Relaxed surfaces of CsTlSe (P4/nmm)

Miller indices refer to the conventional cell with roughly a = 5.3 Å, c = 8.7 Å. A slab's termination, or an adsorbate's site, needn't be the most stable one. Unless it was free, the lattice is the bulk crystal's, which may come from another functional.

A (111) slab (6 Cs, 6 Se and 6 Tl atoms), relaxed in r2SCAN+rVV10 with the first 6 atoms held:
18
Lattice="7.2615 0 0 3.6308 9.2741 0 0 0 24.8545" pbc="T T F"
Se 7.262 7.54 11.531
Cs 3.631 8.444 11.916
Tl 5.446 5.01 12.427
Tl 9.077 5.01 12.427
Cs 3.631 1.575 12.939
Se 7.262 2.479 13.323
Cs 3.631 0.619 8.637
Se 3.631 8.783 8.551
Tl 5.456 6.494 8.82
Tl 9.067 6.494 8.82
Cs 7.262 3.066 9.591
Se 3.631 4.247 9.901
Se 3.631 5.773 14.953
Cs 7.262 6.954 15.263
Tl 1.805 3.526 16.035
Tl 5.456 3.526 16.035
Cs 7.262 0.127 16.217
Se 3.631 1.237 16.303

A (111) slab (6 Cs, 6 Se and 6 Tl atoms), relaxed in r2SCAN+rVV10 with the first 10 atoms held:
18
Lattice="7.2615 0 0 3.6308 9.2741 0 0 0 24.8545" pbc="T T F"
Se 3.631 8.783 7.301
Cs 3.631 0.619 7.387
Tl 5.456 6.494 7.57
Tl 9.067 6.494 7.57
Cs 7.262 3.066 8.341
Se 3.631 4.247 8.651
Se 7.262 7.54 10.281
Cs 3.631 8.444 10.666
Tl 5.446 5.01 11.177
Tl 9.077 5.01 11.177
Cs 3.63 1.675 11.445
Se 7.261 2.536 12.241
Se 3.63 5.769 13.628
Cs 7.261 6.931 14.011
Se 3.632 1.196 14.849
Tl 1.815 3.495 14.777
Tl 5.449 3.494 14.776
Cs 7.263 0.08 14.93

A (111) slab (6 Cs, 6 Se and 6 Tl atoms), relaxed in HSE06+D4 with the first 10 atoms held:
18
Lattice="7.2615 0 0 3.6308 9.2741 0 0 0 24.8545" pbc="T T F"
Se 3.631 8.783 7.301
Cs 3.631 0.619 7.387
Tl 5.456 6.494 7.57
Tl 9.067 6.494 7.57
Cs 7.262 3.066 8.341
Se 3.631 4.247 8.651
Se 7.262 7.54 10.281
Cs 3.631 8.444 10.666
Tl 5.446 5.01 11.177
Tl 9.077 5.01 11.177
Cs 3.631 1.646 11.47
Se 7.262 2.545 12.266
Se 3.631 5.79 13.614
Cs 7.262 6.973 14
Tl 1.826 3.518 14.804
Tl 5.436 3.518 14.804
Se 3.631 1.217 14.858
Cs 7.262 0.086 14.955
